Relaxed structures: Fm-3m Ir(111) on Im-3m W(100)

5 cells of Ir(111) on 3 of W(100), with [1-21] along [01-1]; the film is strained by −1.1% and −4.8% in the plane and +1.6% along its normal. The learned potential PET-MAD placed the film on the substrate, for up to three pairs of terminations. DFT then relaxed up to 6 Å on each side of the interface, with the rest of the substrate held and the rest of the film rigid, and the same atoms of each slab alone.

The interface (Ir30W24), relaxed in r2SCAN+rVV10:
54
Lattice="3.1589 3.1589 0 -6.3177 3.1589 0 0 0 38.4" pbc="T T F"
W -1.573 1.579 7.037
W -4.732 4.738 7.037
W -1.573 4.738 7.037
W -6.315 3.159 8.432
W -3.156 3.159 8.432
W 0.002 3.159 8.432
W -1.579 1.579 10.082
W 1.58 1.579 10.082
W -1.579 4.738 10.082
W 0 0 11.626
W -3.159 3.159 11.626
W 0 3.159 11.626
W -1.582 1.575 13.216
W -4.738 4.737 13.214
W -1.579 4.737 13.214
W -0.006 3.149 14.784
W -3.159 3.157 14.784
W -3.158 6.316 14.785
W -1.608 1.547 16.372
W 1.583 1.587 16.363
W -1.568 4.737 16.362
W -0.116 3.04 17.948
W -6.225 3.187 17.951
W -3.133 3.236 17.951
Ir -3.638 5.167 20.141
Ir 0.126 1.428 20.176
Ir -4.311 2.683 20.153
Ir -1.731 3.287 20.166
Ir 0.783 3.947 20.15
Ir 1.222 2.487 22.432
Ir -0.675 4.382 22.43
Ir -1.304 1.855 22.453
Ir -5.738 3.109 22.453
Ir -3.208 3.741 22.454
Ir -2.768 2.282 24.686
Ir -0.242 2.915 24.695
Ir 2.284 3.548 24.686
Ir -4.668 4.181 24.671
Ir -2.135 4.807 24.674
Ir 0.185 1.447 26.931
Ir -4.238 2.711 26.931
Ir -1.71 3.343 26.931
Ir 0.817 3.975 26.931
Ir -3.606 5.238 26.931
Ir -1.272 1.881 29.16
Ir 1.255 2.512 29.16
Ir -5.695 3.144 29.16
Ir -3.167 3.776 29.16
Ir -0.64 4.408 29.16
Ir -0.837 0.419 31.368
Ir -2.732 2.314 31.368
Ir -0.205 2.946 31.368
Ir -4.627 4.21 31.368
Ir -2.1 4.841 31.368

The strained slab of Fm-3m Ir(111) alone (Ir30), relaxed in r2SCAN+rVV10:
30
Lattice="3.1589 3.1589 0 -6.3177 3.1589 0 0 0 25.6" pbc="T T F"
Ir 0.132 1.389 7.227
Ir -4.29 2.652 7.227
Ir -1.764 3.284 7.227
Ir 0.764 3.916 7.227
Ir -3.659 5.179 7.227
Ir -1.33 1.828 9.44
Ir 1.197 2.459 9.44
Ir -5.752 3.091 9.44
Ir -3.225 3.723 9.44
Ir -0.698 4.355 9.44
Ir -2.788 2.263 11.679
Ir -0.261 2.895 11.679
Ir 2.266 3.527 11.679
Ir -4.683 4.158 11.679
Ir -2.156 4.79 11.679
Ir 0.165 1.426 13.929
Ir -4.258 2.689 13.929
Ir -1.731 3.321 13.929
Ir 0.796 3.953 13.929
Ir -3.626 5.217 13.929
Ir -1.292 1.859 16.158
Ir 1.235 2.491 16.158
Ir -5.715 3.123 16.158
Ir -3.188 3.755 16.158
Ir -0.661 4.386 16.158
Ir -2.752 2.293 18.366
Ir -0.225 2.925 18.366
Ir 2.302 3.556 18.366
Ir -4.648 4.188 18.366
Ir -2.121 4.82 18.366
